Relaxed structures: I4/mcm CuAl2(101) on I-42d AgInSe2(101)

5 cells of CuAl2(101) on 3 of AgInSe2(101), with [010] along [010]; the film is strained by +3.9% and +2.3% in the plane and −3.0% along its normal. The learned potential PET-MAD placed the film on the substrate, for up to three pairs of terminations. DFT then relaxed up to 6 Å on each side of the interface, with the rest of the substrate held and the rest of the film rigid, and the same atoms of each slab alone.

The interface (30 Ag, 70 Al, 35 Cu, 30 In and 60 Se atoms), relaxed in r2SCAN+rVV10:
225
Lattice="6.1283 0 0 -3.0641 19.9169 0 0 0 51.84" pbc="T T F"
Se 4.744 5.175 6.622
Se 1.68 11.814 6.622
Se -1.385 18.453 6.622
Se 1.494 2.68 7.534
Se 4.558 9.319 7.534
Se 1.494 15.958 7.534
In 2.665 0.447 7.91
In -0.399 7.086 7.91
In 2.665 13.725 7.91
In 3.045 4.545 8.433
In -0.019 11.184 8.433
In 3.045 17.823 8.433
Se 4.777 0.036 9.283
Se 1.713 6.675 9.283
Se -1.352 13.314 9.283
Ag 0.228 2.178 9.766
Ag 3.292 8.817 9.766
Ag 0.228 15.456 9.766
Se 4.532 3.963 10.517
Se 1.467 10.602 10.517
Se -1.597 17.241 10.517
Ag -0.015 5.971 11.161
Ag 3.049 12.61 11.161
Ag -0.015 19.249 11.161
Se 1.532 1.38 11.918
Se 4.596 8.019 11.918
Se 1.532 14.658 11.918
In 3.064 3.378 12.568
In 0 10.017 12.568
In 3.064 16.656 12.568
Se 1.565 5.392 13.248
Se -1.5 12.031 13.248
Se 1.565 18.67 13.248
In 0 0.766 13.928
In 3.064 7.405 13.928
In 0 14.044 13.928
Se 4.596 2.764 14.578
Se 1.532 9.403 14.578
Se -1.532 16.042 14.578
Ag 0 4.793 15.287
Ag 3.064 11.432 15.287
Ag 0 18.071 15.287
Se 1.5 0.167 15.966
Se 4.564 6.806 15.966
Se 1.5 13.445 15.966
Ag 3.064 2.18 16.646
Ag 0 8.819 16.646
Ag 3.064 15.458 16.646
Se 1.532 4.209 17.354
Se -1.532 10.848 17.354
Se 1.532 17.486 17.354
In 3.064 6.207 18.005
In 0 12.846 18.005
In 3.064 19.485 18.005
Se 4.629 1.581 18.684
Se 1.565 8.22 18.684
Se -1.5 14.859 18.684
In 0 3.595 19.364
In 3.064 10.233 19.364
In 0 16.872 19.364
Se 4.596 5.593 20.015
Se 1.532 12.232 20.015
Se -1.532 18.871 20.015
Ag 3.064 0.982 20.723
Ag 0 7.621 20.723
Ag 3.064 14.26 20.723
Se 1.5 2.995 21.403
Se 4.564 9.634 21.403
Se 1.5 16.273 21.403
Ag 3.064 5.009 22.082
Ag 0 11.648 22.082
Ag 3.064 18.287 22.082
Se 4.596 0.398 22.791
Se 1.532 7.037 22.791
Se -1.532 13.676 22.791
In 0 2.396 23.442
In 3.064 9.035 23.442
In 0 15.674 23.442
Se 4.629 4.41 24.121
Se 1.565 11.049 24.121
Se -1.5 17.688 24.121
In 0 6.423 24.801
In 3.064 13.062 24.801
In 0 19.701 24.801
Se 1.532 1.782 25.451
Se 4.596 8.421 25.451
Se 1.532 15.06 25.451
Ag 3.064 3.811 26.16
Ag 0 10.449 26.16
Ag 3.064 17.088 26.16
Se 1.5 5.824 26.839
Se -1.565 12.463 26.839
Se 1.5 19.102 26.839
Ag 0 1.198 27.519
Ag 3.064 7.837 27.519
Ag 0 14.476 27.519
Se 4.587 3.224 28.233
Se 1.629 9.92 28.151
Se -1.585 16.464 28.207
In -0.086 5.311 28.824
In -0.131 18.541 28.752
In 3.185 11.838 28.987
Se 1.406 0.554 29.613
Se 4.604 7.303 29.649
Se 1.519 13.764 29.656
In 2.916 2.608 30.143
In 0.126 9.267 30.165
In 2.921 15.879 30.19
Se 1.668 4.821 30.702
Se 1.371 17.921 30.772
Se -1.145 11.429 30.872
Ag -2.677 19.183 31.733
Se 1.973 8.728 31.99
Ag 3.668 6.333 32.063
Se -1.45 15.547 32.119
Ag -0.28 4.441 32.344
Ag 1.258 13.62 32.309
Se 4.134 2.107 32.415
Ag -0.266 18.214 32.967
Ag -0.854 10.693 33.531
Al 3.422 12.472 33.635
Al 3.718 4.266 33.838
Al 1.074 15.852 33.843
Al 0.716 8.024 33.896
Al 0.941 0.087 33.995
Cu 2.204 10.263 34.011
Cu -0.875 14.148 34.032
Cu 2.196 2.31 34.112
Cu 2.223 18.197 34.061
Cu -0.909 6.242 34.162
Al -1.931 16.553 34.413
Al 4.326 0.547 34.571
Al 1.149 4.636 34.604
Al 4.221 8.492 34.604
Al 1.08 12.561 34.657
Al 0.142 2.188 35.597
Al 0.096 18.066 35.599
Al 3.111 6.194 35.653
Al 3.178 14.196 35.699
Al 0.191 10.106 35.778
Cu 2.127 8.569 35.92
Cu -1.041 12.524 35.861
Cu 2.189 16.541 35.926
Cu 2.238 0.63 35.978
Cu 5.164 4.559 35.96
Al 3.169 3.002 36.319
Al 3.058 10.99 36.27
Al 0.036 14.988 36.259
Al 3.146 18.918 36.345
Al 0.044 6.966 36.354
Al 4.282 0.557 37.444
Al 1.186 4.556 37.416
Al 4.209 8.6 37.424
Al 1.092 12.575 37.442
Al -1.883 16.511 37.427
Cu 5.267 2.995 37.787
Cu 2.171 7.008 37.795
Cu -0.93 10.998 37.768
Cu 2.152 14.967 37.795
Cu -0.863 18.914 37.771
Al 1.197 1.42 38.132
Al -1.883 13.389 38.133
Al 1.194 17.357 38.135
Al 4.241 5.403 38.151
Al 1.221 9.394 38.193
Al 3.149 2.99 39.24
Al 0.084 6.974 39.24
Al 3.149 10.957 39.24
Al 0.084 14.94 39.24
Al 3.149 18.924 39.24
Cu 5.22 1.423 39.598
Cu 2.156 5.407 39.598
Cu -0.909 9.39 39.598
Cu 2.156 13.373 39.598
Cu -0.909 17.357 39.598
Al 0.074 3.842 39.963
Al 3.138 7.826 39.963
Al 0.074 11.809 39.963
Al 3.138 15.793 39.963
Al 0.074 19.776 39.963
Al 1.167 1.407 41.053
Al 4.231 5.391 41.053
Al 1.167 9.374 41.053
Al -1.897 13.357 41.053
Al 1.167 17.341 41.053
Cu 2.17 3.806 41.396
Cu -0.894 7.79 41.396
Cu 2.17 11.773 41.396
Cu -0.894 15.757 41.396
Cu 2.17 19.74 41.396
Al 4.231 2.247 41.758
Al 1.167 6.231 41.758
Al 4.231 10.214 41.758
Al 1.167 14.197 41.758
Al -1.897 18.181 41.758
Al 0.095 3.829 42.831
Al 3.159 7.812 42.831
Al 0.095 11.795 42.831
Al 3.159 15.779 42.831
Al 0.095 19.762 42.831
Cu 2.139 2.205 43.224
Cu -0.926 6.188 43.224
Cu 2.139 10.171 43.224
Cu -0.926 14.155 43.224
Cu 2.139 18.138 43.224
Al 0.113 0.545 43.592
Al 3.177 4.528 43.592
Al 0.113 8.512 43.592
Al 3.177 12.495 43.592
Al 0.113 16.479 43.592
Al 4.21 2.125 44.647
Al 1.146 6.108 44.647
Al 4.21 10.091 44.647
Al 1.146 14.075 44.647
Al -1.918 18.058 44.647
Cu 2.198 0.522 45.059
Cu 5.263 4.506 45.059
Cu 2.198 8.489 45.059
Cu -0.866 12.473 45.059
Cu 2.198 16.456 45.059
Al 0.716 2.615 45.265
Al 3.78 6.598 45.265
Al 0.716 10.582 45.265
Al 3.78 14.565 45.265
Al 0.716 18.548 45.265

The strained slab of I4/mcm CuAl2(101) alone (70 Al and 35 Cu atoms), relaxed in r2SCAN+rVV10:
105
Lattice="6.1283 0 0 -3.0641 19.9169 0 0 0 25.6" pbc="T T F"
Al 0.689 0.222 7.079
Al 3.753 4.206 7.079
Al 0.689 8.188 7.08
Al 3.753 12.172 7.079
Al 0.689 16.155 7.079
Cu 2.163 2.293 7.348
Cu -0.901 6.276 7.349
Cu 2.163 10.26 7.349
Cu -0.901 14.243 7.348
Cu 2.163 18.226 7.348
Al 4.181 0.662 7.756
Al 1.117 4.646 7.756
Al 4.181 8.629 7.756
Al 1.117 12.613 7.756
Al -1.948 16.596 7.756
Al 0.078 2.252 8.811
Al 3.142 6.235 8.811
Al 0.078 10.219 8.811
Al 3.142 14.202 8.811
Al 0.078 18.185 8.811
Cu 2.107 0.613 9.164
Cu 5.172 4.596 9.164
Cu 2.108 8.58 9.164
Cu -0.957 12.563 9.164
Cu 2.107 16.547 9.164
Al 3.135 2.992 9.533
Al 0.071 6.975 9.533
Al 3.136 10.959 9.533
Al 0.071 14.942 9.533
Al 3.135 18.926 9.533
Al 4.198 0.587 10.64
Al 1.134 4.57 10.64
Al 4.198 8.553 10.64
Al 1.134 12.537 10.64
Al -1.93 16.52 10.639
Cu 5.227 2.995 10.994
Cu 2.163 6.978 10.994
Cu -0.901 10.962 10.994
Cu 2.163 14.945 10.994
Cu -0.902 18.929 10.994
Al 1.159 1.43 11.346
Al 4.223 5.413 11.346
Al 1.159 9.397 11.346
Al -1.905 13.38 11.346
Al 1.159 17.364 11.346
Al 3.13 2.973 12.441
Al 0.066 6.956 12.441
Al 3.13 10.939 12.441
Al 0.066 14.923 12.441
Al 3.13 18.906 12.441
Cu 5.201 1.406 12.8
Cu 2.137 5.389 12.8
Cu -0.927 9.372 12.8
Cu 2.137 13.356 12.8
Cu -0.927 17.339 12.8
Al 0.056 3.825 13.164
Al 3.12 7.808 13.164
Al 0.056 11.791 13.164
Al 3.12 15.775 13.164
Al 0.056 19.758 13.164
Al 1.149 1.39 14.255
Al 4.213 5.373 14.255
Al 1.149 9.356 14.255
Al -1.915 13.34 14.255
Al 1.149 17.323 14.255
Cu 2.152 3.789 14.598
Cu -0.912 7.772 14.598
Cu 2.152 11.755 14.598
Cu -0.912 15.739 14.598
Cu 2.152 19.722 14.598
Al 4.213 2.23 14.959
Al 1.149 6.213 14.959
Al 4.213 10.196 14.959
Al 1.149 14.18 14.959
Al -1.915 18.163 14.959
Al 0.076 3.811 16.032
Al 3.14 7.794 16.032
Al 0.076 11.778 16.032
Al 3.14 15.761 16.032
Al 0.076 19.744 16.032
Cu 2.12 2.187 16.425
Cu -0.944 6.17 16.425
Cu 2.12 10.154 16.425
Cu -0.944 14.137 16.425
Cu 2.12 18.12 16.425
Al 0.094 0.527 16.793
Al 3.158 4.511 16.793
Al 0.094 8.494 16.793
Al 3.158 12.477 16.793
Al 0.094 16.461 16.793
Al 4.192 2.107 17.848
Al 1.128 6.091 17.848
Al 4.192 10.074 17.848
Al 1.128 14.057 17.848
Al -1.936 18.041 17.848
Cu 2.18 0.505 18.261
Cu 5.244 4.488 18.261
Cu 2.18 8.472 18.261
Cu -0.884 12.455 18.261
Cu 2.18 16.438 18.261
Al 0.697 2.597 18.466
Al 3.761 6.581 18.466
Al 0.697 10.564 18.466
Al 3.761 14.547 18.466
Al 0.697 18.531 18.466

The interface (30 Ag, 70 Al, 35 Cu, 30 In and 60 Se atoms), relaxed in r2SCAN+rVV10:
225
Lattice="6.1283 0 0 -3.0641 19.9169 0 0 0 51.84" pbc="T T F"
Se 4.161 1.218 6.528
Se 1.097 7.857 6.528
Se -1.967 14.496 6.528
Ag 2.943 6.378 7.233
Ag -0.121 13.017 7.233
Ag 2.943 19.656 7.233
Ag -0.314 2.544 7.955
Ag 2.75 9.183 7.955
Ag -0.314 15.822 7.955
Se 4.758 5.061 8.299
Se 1.694 11.7 8.299
Se -1.37 18.339 8.299
In 3.163 0.571 8.797
In 0.099 7.21 8.797
In 3.163 13.849 8.797
Se 1.633 2.544 9.623
Se 4.698 9.182 9.623
Se 1.633 15.821 9.623
In 3.085 4.623 10.259
In 0.02 11.262 10.259
In 3.084 17.901 10.259
Se 1.527 6.586 10.902
Se -1.537 13.225 10.902
Se 1.527 19.864 10.902
Ag 0 1.964 11.613
Ag 3.064 8.603 11.613
Ag 0 15.242 11.613
Se 4.564 3.978 12.292
Se 1.5 10.616 12.292
Se -1.565 17.256 12.292
Ag 0 5.991 12.972
Ag 3.064 12.63 12.972
Ag 0 19.269 12.972
Se 1.532 1.38 13.68
Se 4.596 8.019 13.68
Se 1.532 14.658 13.68
In 3.064 3.378 14.331
In 0 10.017 14.331
In 3.064 16.656 14.331
Se 1.565 5.392 15.011
Se -1.5 12.031 15.011
Se 1.565 18.67 15.011
In 0 0.766 15.69
In 3.064 7.405 15.69
In 0 14.044 15.69
Se 4.596 2.764 16.341
Se 1.532 9.403 16.341
Se -1.532 16.042 16.341
Ag 0 4.793 17.049
Ag 3.064 11.432 17.049
Ag 0 18.071 17.049
Se 1.5 0.167 17.729
Se 4.564 6.806 17.729
Se 1.5 13.445 17.729
Ag 3.064 2.18 18.408
Ag 0 8.819 18.408
Ag 3.064 15.458 18.408
Se 1.532 4.209 19.117
Se -1.532 10.848 19.117
Se 1.532 17.486 19.117
In 3.064 6.207 19.768
In 0 12.846 19.768
In 3.064 19.485 19.768
Se 4.629 1.581 20.447
Se 1.565 8.22 20.447
Se -1.5 14.859 20.447
In 0 3.595 21.127
In 3.064 10.233 21.127
In 0 16.872 21.127
Se 4.596 5.593 21.777
Se 1.532 12.232 21.777
Se -1.532 18.871 21.777
Ag 3.064 0.982 22.486
Ag 0 7.621 22.486
Ag 3.064 14.26 22.486
Se 1.5 2.995 23.165
Se 4.564 9.634 23.165
Se 1.5 16.273 23.165
Ag 3.064 5.009 23.845
Ag 0 11.648 23.845
Ag 3.064 18.287 23.845
Se 4.596 0.398 24.553
Se 1.532 7.037 24.553
Se -1.532 13.676 24.553
In 0 2.396 25.204
In 3.064 9.035 25.204
In 0 15.674 25.204
Se 4.629 4.41 25.884
Se 1.565 11.049 25.884
Se -1.5 17.688 25.884
In 0 6.423 26.563
In 3.064 13.062 26.563
In 0 19.701 26.563
Se 1.532 1.782 27.214
Se 4.596 8.421 27.214
Se 1.532 15.06 27.214
Ag 2.722 17.32 27.676
Ag 2.924 3.931 27.859
Ag -0.147 10.551 27.85
Se 1.48 5.951 28.649
Se -1.552 12.6 28.614
Se 1.469 19.33 28.66
Ag 0.25 1.281 29.439
Ag 3.271 7.832 29.454
Ag 0.168 14.51 29.474
Se -1.593 16.507 29.492
Se 4.571 3.146 29.81
Se 1.547 9.818 29.781
In -0.247 18.491 30.422
In 2.963 11.849 30.519
In -0.037 5.062 30.588
Se 4.822 7.203 31.498
Se 1.528 0.518 31.571
Se 1.614 13.817 31.565
In 3.445 15.827 31.727
In 3.819 2.019 32.093
In 0.85 8.862 32.109
Se 1.985 4.368 32.173
Se -1.295 11.223 32.299
Se 1.228 17.587 32.414
Al 4.071 7.399 33.92
Al 0.824 11.609 34.044
Al 0.982 19.517 33.978
Al 0.823 3.492 34.087
Cu 5.264 1.748 34.199
Cu 2.363 5.658 34.233
Cu -0.735 9.651 34.217
Cu 2.219 13.69 34.157
Al -2.008 15.353 34.201
Cu -0.666 17.633 34.213
Al 1.28 0.107 34.333
Al -1.853 12.194 34.529
Al 1.422 7.969 34.651
Al 4.38 4.067 34.795
Al 1.461 15.988 34.845
Al 3.162 1.609 35.678
Al 0.267 5.653 35.71
Al 3.312 9.584 35.709
Al 0.163 13.63 35.672
Al -2.703 17.655 35.673
Cu 5.404 0.039 35.977
Cu -0.739 7.994 35.98
Cu 2.305 11.967 35.996
Cu 2.238 4.004 36.074
Cu -0.7 16.024 36.09
Al 3.304 6.389 36.426
Al 0.233 10.376 36.431
Al 0.304 18.379 36.428
Al 0.17 2.38 36.481
Al 3.208 14.322 36.51
Al 1.384 0.014 37.463
Al 1.359 7.999 37.505
Al -1.727 11.955 37.506
Al 4.375 4.001 37.562
Al 1.341 15.946 37.593
Cu 2.333 2.428 37.887
Cu -0.711 6.436 37.868
Cu 2.349 10.408 37.881
Cu -0.742 14.372 37.87
Cu 2.392 18.389 37.875
Al 4.394 0.844 38.199
Al 4.41 8.828 38.2
Al 1.323 12.798 38.206
Al -1.712 16.802 38.24
Al 1.345 4.859 38.256
Al 0.254 2.418 39.337
Al 3.318 6.402 39.337
Al 0.254 10.385 39.337
Al 3.318 14.369 39.337
Al 0.254 18.352 39.337
Cu 2.325 0.852 39.695
Cu -0.739 4.835 39.695
Cu 2.325 8.818 39.695
Cu -0.739 12.802 39.695
Cu 2.325 16.785 39.695
Al 3.307 3.271 40.06
Al 0.243 7.254 40.06
Al 3.307 11.237 40.06
Al 0.243 15.221 40.06
Al -2.821 19.204 40.06
Al 4.4 0.836 41.15
Al 1.336 4.819 41.15
Al 4.4 8.802 41.15
Al 1.336 12.786 41.15
Al -1.728 16.769 41.15
Cu 5.404 3.235 41.493
Cu 2.339 7.218 41.493
Cu -0.725 11.201 41.493
Cu 2.339 15.185 41.493
Cu -0.725 19.168 41.493
Al 1.336 1.676 41.855
Al 4.4 5.659 41.855
Al 1.336 9.642 41.855
Al -1.728 13.626 41.855
Al 1.336 17.609 41.855
Al 3.328 3.257 42.928
Al 0.264 7.24 42.928
Al 3.328 11.224 42.928
Al 0.264 15.207 42.928
Al -2.8 19.19 42.928
Cu 5.372 1.633 43.321
Cu 2.308 5.616 43.321
Cu -0.756 9.6 43.321
Cu 2.308 13.583 43.321
Cu -0.756 17.566 43.321
Al 0.282 3.957 43.689
Al 3.346 7.94 43.689
Al 0.282 11.923 43.689
Al 3.346 15.907 43.689
Al 0.282 19.89 43.689
Al 1.315 1.553 44.744
Al 4.379 5.537 44.744
Al 1.315 9.52 44.744
Al -1.749 13.503 44.744
Al 1.315 17.487 44.744
Cu 2.367 3.934 45.156
Cu -0.697 7.917 45.156
Cu 2.367 11.901 45.156
Cu -0.697 15.884 45.156
Cu 2.368 19.868 45.156
Al 3.949 2.043 45.362
Al 0.885 6.027 45.362
Al 3.949 10.01 45.362
Al 0.885 13.993 45.362
Al -2.179 17.977 45.362
